Ca2VIr3 (P63/mmc)

The starting structure is a guess, made by putting other elements into another crystal's structure, and relaxing or resizing it with learned potentials.

Our DFT code relaxed the cell in r2SCAN, with our DFT code's soft PAW datasets, plane waves to 500 eV, Gaussian smearing of 0.1 eV. That geometry also served for the hybrid HSE06 (our DFT code). A copy was also relaxed with PBEsol (our DFT code) and the machine-learned potential PET-OMAD-S.

Computing times, on virtual CPUs of a shared AMD EPYC server
Method | k-points | One run
r2SCAN (our DFT code) | 7×7×4 | 63 s on 1 CPU
r2SCAN (VASP) | 7×7×4 | not given
PBEsol (our DFT code) | 7×7×4 | 36 s on 1 CPU
r2SCAN+SOC (our DFT code) | 7×7×4 | 98 s on 2 CPUs
HSE06 (our DFT code) | 7×7×4 | 88 s on 8 CPUs
HSE12 (our DFT code) | 7×7×4 | 1.7 min on 8 CPUs
PET-OMAD-S | n/a | under 1 s on 1 CPU
One run is the wall time to compute the 12-atom cell from scratch, at fixed geometry with those k-points, plus any analysis of its bands, orbitals and charges, which differs between methods.

HSE06 tends to make a metal's bands too wide and its moments too large, so a GGA is often nearer to measurement. The density of states is a broadened average over interpolated bands, and can be 20% or more from the value at the Fermi level itself.

Property | r2SCAN | HSE06 | PBEsol | PET-OMAD-S
Formation energy (eV/atom) | −0.538 | n/a | −0.444 | −0.442
Volume per atom (Å³) | 17.51 | n/a | 17.17 | 17.18
Bulk modulus (GPa) | n/a | n/a | 163 | 155
Density of states within 0.4 eV of E_F (states/eV per atom) | 0.67 | 0.49 | 0.71 | n/a
Shear modulus (GPa) | n/a | n/a | 64 | 58
Debye temperature from elasticity (K) | n/a | n/a | 306 | 291
Highest phonon at Γ (cm⁻¹) | n/a | n/a | 281 | 281

It has no band gap in r2SCAN, and the states at the Fermi level are mainly Ir d and V d. It has none in HSE06 or HSE12 either.

At 0 K, PBEsol finds no imaginary vibration at the zone centre.

data_Ca2VIr3
_symmetry_space_group_name_H-M 'P63/mmc'
_symmetry_Int_Tables_number 194
_cell_length_a 5.535
_cell_length_b 5.535
_cell_length_c 7.917
_cell_angle_alpha 90
_cell_angle_beta 90
_cell_angle_gamma 120
loop_
_atom_site_label
_atom_site_fract_x
_atom_site_fract_y
_atom_site_fract_z
Ca1 0.3333 0.6667 0.0684
V1 0 0 0
Ir1 0.3391 0.1695 0.25